Relaxed structures: C2/c SrSiO3(10-1) on P63/mmc Zr2N2S(10-10)

1 cell of SrSiO3(10-1) on 2 of Zr2N2S(10-10), with [010] along [1-210]; the film is strained by +1.5% and −1.9% in the plane and +0.2% along its normal. The learned potential PET-MAD placed the film on the substrate, for up to three pairs of terminations. DFT then relaxed up to 6 Å on each side of the interface, with the rest of the substrate held and the rest of the film rigid, and the same atoms of each slab alone.

The interface (64 N, 72 O, 32 S, 24 Si, 24 Sr and 64 Zr atoms), relaxed in r2SCAN+rVV10:
280
Lattice="7.2234 0 0 0 12.8419 0 0 0 60.48" pbc="T T F"
S 3.606 9.639 7.647
S 7.217 9.639 7.647
N 1.802 0.611 8.676
N 5.414 0.611 8.676
N 1.799 5.816 8.675
N 5.41 5.816 8.675
Zr 1.798 7.857 8.844
Zr 5.409 7.857 8.844
Zr 1.8 11.411 8.847
Zr 5.412 11.411 8.847
Zr 3.608 1.126 9.679
Zr 7.22 1.126 9.679
Zr 3.605 5.301 9.678
Zr 7.217 5.301 9.678
N 3.604 7.425 9.857
N 7.216 7.425 9.857
N 3.607 11.843 9.859
N 7.218 11.843 9.859
S 1.804 3.212 10.515
S 5.416 3.212 10.515
S 1.801 9.633 10.916
S 5.413 9.633 10.916
N -0.001 0.869 11.827
N 3.611 0.869 11.827
N 0 5.555 11.825
N 3.612 5.555 11.825
Zr 3.61 7.748 11.922
Zr 7.222 7.748 11.922
Zr 3.61 11.521 11.923
Zr 7.221 11.521 11.923
Zr 1.805 1.321 12.87
Zr 5.417 1.321 12.87
Zr 1.805 5.104 12.868
Zr 5.417 5.104 12.868
N 1.804 7.272 12.923
N 5.416 7.272 12.923
N 1.804 11.992 12.924
N 5.416 11.992 12.924
S 0 3.211 13.94
S 3.612 3.211 13.94
S 0 9.631 13.94
S 3.612 9.631 13.94
N 1.806 0.871 14.983
N 5.418 0.871 14.983
N 1.806 5.55 14.983
N 5.418 5.55 14.983
Zr 1.806 7.737 14.983
Zr 5.418 7.737 14.983
Zr 1.806 11.526 14.983
Zr 5.418 11.526 14.983
Zr 0 1.316 16.026
Zr 3.612 1.316 16.026
Zr 0 5.105 16.026
Zr 3.612 5.105 16.026
N 0 7.292 16.026
N 3.612 7.292 16.026
N 0 11.971 16.026
N 3.612 11.971 16.026
S 1.806 3.211 17.068
S 5.418 3.211 17.068
S 1.806 9.631 17.068
S 5.418 9.631 17.068
N 0 0.871 18.111
N 3.612 0.871 18.111
N 0 5.55 18.111
N 3.612 5.55 18.111
Zr 0 7.737 18.111
Zr 3.612 7.737 18.111
Zr 0 11.526 18.111
Zr 3.612 11.526 18.111
Zr 1.806 1.316 19.153
Zr 5.418 1.316 19.153
Zr 1.806 5.105 19.153
Zr 5.418 5.105 19.153
N 1.806 7.292 19.153
N 5.418 7.292 19.153
N 1.806 11.971 19.153
N 5.418 11.971 19.153
S 0 3.211 20.196
S 3.612 3.211 20.196
S 0 9.631 20.196
S 3.612 9.631 20.196
N 1.806 0.871 21.239
N 5.418 0.871 21.239
N 1.806 5.55 21.239
N 5.418 5.55 21.239
Zr 1.806 7.737 21.239
Zr 5.418 7.737 21.239
Zr 1.806 11.526 21.239
Zr 5.418 11.526 21.239
Zr 0 1.316 22.281
Zr 3.612 1.316 22.281
Zr 0 5.105 22.281
Zr 3.612 5.105 22.281
N 0 7.292 22.281
N 3.612 7.292 22.281
N 0 11.971 22.281
N 3.612 11.971 22.281
S 1.806 3.211 23.324
S 5.418 3.211 23.324
S 1.806 9.631 23.324
S 5.418 9.631 23.324
N 0 0.871 24.366
N 3.612 0.871 24.366
N 0 5.55 24.366
N 3.612 5.55 24.366
Zr 0 7.737 24.366
Zr 3.612 7.737 24.366
Zr 0 11.526 24.366
Zr 3.612 11.526 24.366
Zr 1.806 1.316 25.409
Zr 5.418 1.316 25.409
Zr 1.806 5.105 25.409
Zr 5.418 5.105 25.409
N 1.806 7.292 25.409
N 5.418 7.292 25.409
N 1.806 11.971 25.409
N 5.418 11.971 25.409
S 0 3.211 26.452
S 3.612 3.211 26.452
S 0 9.631 26.452
S 3.612 9.631 26.452
N 1.808 0.884 27.487
N 5.415 0.878 27.487
N 1.801 5.531 27.485
N 5.429 5.547 27.482
Zr 1.805 7.723 27.489
Zr 5.424 7.733 27.505
Zr 1.807 11.547 27.496
Zr 5.417 11.53 27.507
Zr 3.62 1.339 28.524
Zr 7.212 1.337 28.526
Zr 3.623 5.079 28.498
Zr 7.22 5.069 28.511
N 0.013 7.264 28.536
N 3.606 7.276 28.492
N 0.005 11.996 28.523
N 3.606 11.993 28.532
S 1.797 3.183 29.57
S 5.426 3.221 29.596
S 5.422 9.649 29.622
S 1.808 9.632 29.717
N 3.646 0.907 30.612
N 7.195 0.91 30.616
N 0.025 5.474 30.614
N 3.597 5.515 30.556
Zr 0.035 7.645 30.61
Zr 3.583 7.646 30.585
Zr 0.024 11.621 30.617
Zr 3.611 11.624 30.621
N 5.407 7.302 31.484
Zr 1.767 1.281 31.636
Zr 1.85 5.142 31.624
Zr 5.458 5.247 31.66
N 1.82 7.186 31.713
N 5.451 11.892 31.67
N 1.817 12.067 31.679
Zr 5.363 1.212 31.771
S 3.521 3.312 32.625
S 0.03 2.923 33.018
O 4.528 0.564 33.615
O 6.051 5.859 33.64
Sr 5.403 10.786 34.179
O 2.066 0.451 34.814
Si 6.522 6.907 34.776
O 6.097 8.444 34.879
Si 3.691 0.745 34.951
Sr 4.958 4.041 34.953
O 0.942 6.886 35.01
O 0.227 11.34 35.123
O 2.821 4.983 35.342
O 3.854 2.101 35.755
Si 0.987 12.533 35.849
O 4.308 12.391 35.936
Si 1.998 6.124 36.044
Sr 1.494 2.928 36.057
Sr 1.359 9.28 36.082
O 5.933 6.147 36.169
O 0.202 0.801 36.692
O 3.831 10 36.729
O 2.701 7.274 36.902
O 1.956 11.771 36.991
O 6.259 3.679 37.05
O 1.017 5.322 37.146
Si 3.592 11.512 37.159
Si 6.609 5.201 37.374
Sr 4.925 8.035 37.575
Sr 5.256 1.512 37.679
O 2.547 2.451 38.245
O 0.274 8.912 38.192
O 3.999 12.176 38.557
O 6.241 5.93 38.737
Sr 1.42 0.294 39.205
Sr 1.527 6.731 39.284
Si 2.963 3.181 39.589
Si 7.159 9.602 39.589
O 4.62 3.063 39.778
O 5.502 9.485 39.779
O 6.393 1.166 39.912
O 3.728 7.591 39.91
O 2.575 4.665 39.988
O 0.322 11.088 39.983
O 2.319 2.24 40.81
Si 5.647 2.242 40.809
Sr 5.062 5.453 40.81
O 0.582 8.664 40.81
Si 4.476 8.663 40.809
Sr 5.061 11.875 40.809
O 0.321 6.24 41.629
O 2.583 12.657 41.63
O 6.394 3.318 41.705
O 3.729 9.737 41.707
O 4.621 1.422 41.841
O 5.502 7.841 41.839
Si 2.964 1.301 42.03
Si 7.159 7.724 42.029
Sr 1.38 4.188 42.354
Sr 1.521 10.607 42.356
O 3.907 5.075 42.968
O 6.214 11.499 42.968
O 2.603 1.999 43.414
O 0.294 8.424 43.413
Sr 5.131 2.897 44.026
Sr 4.992 9.316 44.025
Si 3.547 5.779 44.351
Si 6.575 12.199 44.352
O 1.891 5.661 44.541
O 1.008 12.081 44.54
O 0.117 3.767 44.672
O 3.933 7.264 44.745
O 2.781 10.184 44.675
O 6.187 0.841 44.751
Sr 1.451 1.63 45.572
Si 0.865 4.84 45.571
O 4.193 4.841 45.572
Sr 1.449 8.051 45.572
Si 2.035 11.26 45.572
O 5.93 11.258 45.572
O 3.933 2.416 46.392
O 6.195 8.833 46.393
O 0.117 5.913 46.469
O 2.783 12.336 46.468
O 1.89 4.017 46.601
O 1.009 10.44 46.604
Si 3.547 3.9 46.792
Si 6.576 10.319 46.792
Sr 4.992 0.364 47.117
Sr 5.132 6.783 47.119
O 0.311 1.285 47.709
O 2.587 7.712 47.707
O 3.884 4.616 48.169
O 6.237 11.033 48.169
Sr 1.321 5.427 48.823
Sr 1.577 11.848 48.825
Si 7.161 1.879 49.136
Si 2.962 8.301 49.135
O 5.512 1.735 49.29
O 4.611 8.155 49.289
O 6.352 6.245 49.51
O 3.766 12.671 49.506
O 0.279 3.357 49.653
O 2.622 9.778 49.657
O 0.597 0.853 50.256
Sr 4.935 4.168 50.254
O 2.303 7.274 50.253
Sr 5.187 10.587 50.254
Si 4.531 0.923 50.387
Si 5.591 7.343 50.388
O 3.772 2.094 51.133
O 6.353 8.516 51.129
O 2.561 4.909 51.28
O 0.343 11.332 51.287
O 5.542 0.07 51.373
O 4.577 6.495 51.377
Si 7.199 0.022 51.614
Si 2.919 6.441 51.613
Sr 1.645 2.718 51.824
Sr 1.257 9.139 51.827
O 0.504 0.852 52.832
O 2.381 7.264 52.83

The strained slab of C2/c SrSiO3(10-1) alone (72 O, 24 Si and 24 Sr atoms), relaxed in r2SCAN+rVV10:
120
Lattice="7.2234 0 0 0 12.8419 0 0 0 33.6" pbc="T T F"
O 6.003 6.217 7.165
O 4.13 12.635 7.165
Sr 4.885 4.321 8.155
Sr 5.252 10.741 8.155
Si 3.598 0.613 8.389
Si 6.538 7.034 8.39
O 1.94 0.552 8.624
O 0.974 6.971 8.623
O 3.958 2.144 8.729
O 6.182 8.565 8.732
O 2.761 4.957 8.87
O 0.153 11.379 8.867
Si 1.992 6.129 9.612
Si 0.922 12.55 9.611
Sr 1.581 2.888 9.731
O 5.923 6.197 9.744
Sr 1.331 9.309 9.731
O 4.214 12.619 9.743
O 6.243 3.689 10.333
O 3.895 10.111 10.331
O 0.165 0.809 10.493
O 2.747 7.231 10.493
O 1.006 5.313 10.704
O 1.907 11.733 10.702
Si 6.58 5.167 10.859
Si 3.556 11.588 10.858
Sr 5.195 1.626 11.171
Sr 4.941 8.048 11.171
O 2.63 2.437 11.819
O 0.282 8.856 11.82
O 6.207 5.759 12.289
O 3.929 12.18 12.288
Sr 1.392 0.266 12.868
Sr 1.521 6.688 12.868
Si 2.97 3.153 13.2
Si 7.166 9.575 13.2
O 4.627 3.035 13.389
O 5.509 9.457 13.389
O 6.4 1.138 13.523
O 3.735 7.563 13.521
O 2.582 4.637 13.599
O 0.329 11.06 13.594
O 2.325 2.213 14.421
Si 5.653 2.215 14.42
Sr 5.069 5.426 14.421
O 0.588 8.637 14.421
Si 4.483 8.636 14.42
Sr 5.068 11.848 14.42
O 0.328 6.212 15.24
O 2.59 12.63 15.241
O 6.401 3.29 15.316
O 3.735 9.709 15.318
O 4.628 1.394 15.452
O 5.509 7.813 15.45
Si 2.971 1.273 15.641
Si 7.166 7.697 15.64
Sr 1.387 4.16 15.965
Sr 1.528 10.579 15.967
O 3.914 5.048 16.579
O 6.221 11.472 16.579
O 2.61 1.972 17.025
O 0.301 8.397 17.024
Sr 5.138 2.869 17.637
Sr 4.999 9.289 17.636
Si 3.554 5.751 17.962
Si 6.582 12.172 17.962
O 1.897 5.633 18.152
O 1.015 12.054 18.151
O 0.123 3.74 18.283
O 2.788 10.156 18.286
O 6.194 0.814 18.361
O 3.94 7.237 18.356
Sr 1.457 1.602 19.183
Si 0.871 4.812 19.182
O 4.2 4.813 19.183
Sr 1.456 8.024 19.183
Si 2.042 11.233 19.183
O 5.937 11.231 19.183
O 3.939 2.388 20.003
O 6.202 8.806 20.004
O 0.124 5.886 20.08
O 2.789 12.308 20.079
O 1.897 3.99 20.212
O 1.016 10.413 20.215
Si 3.554 3.873 20.403
Si 6.583 10.291 20.403
Sr 4.998 0.336 20.727
Sr 5.139 6.756 20.73
O 0.317 1.258 21.32
O 2.594 7.685 21.318
O 3.891 4.588 21.779
O 6.243 11.006 21.78
Sr 1.328 5.399 22.434
Sr 1.584 11.821 22.436
Si 7.168 1.851 22.747
Si 2.969 8.274 22.746
O 5.519 1.708 22.901
O 4.618 8.128 22.9
O 6.359 6.217 23.121
O 3.773 12.643 23.117
O 0.286 3.329 23.264
O 2.629 9.751 23.268
O 0.604 0.825 23.867
Sr 4.942 4.14 23.865
O 2.31 7.246 23.864
Sr 5.194 10.559 23.865
Si 4.537 0.895 23.998
Si 5.598 7.316 23.999
O 3.779 2.067 24.744
O 6.36 8.489 24.74
O 2.567 4.882 24.891
O 0.35 11.305 24.898
O 5.548 0.042 24.984
O 4.584 6.468 24.988
Si 2.926 6.414 25.224
Si 7.206 12.836 25.225
Sr 1.652 2.691 25.435
Sr 1.263 9.111 25.438
O 0.511 0.825 26.443
O 2.388 7.237 26.441
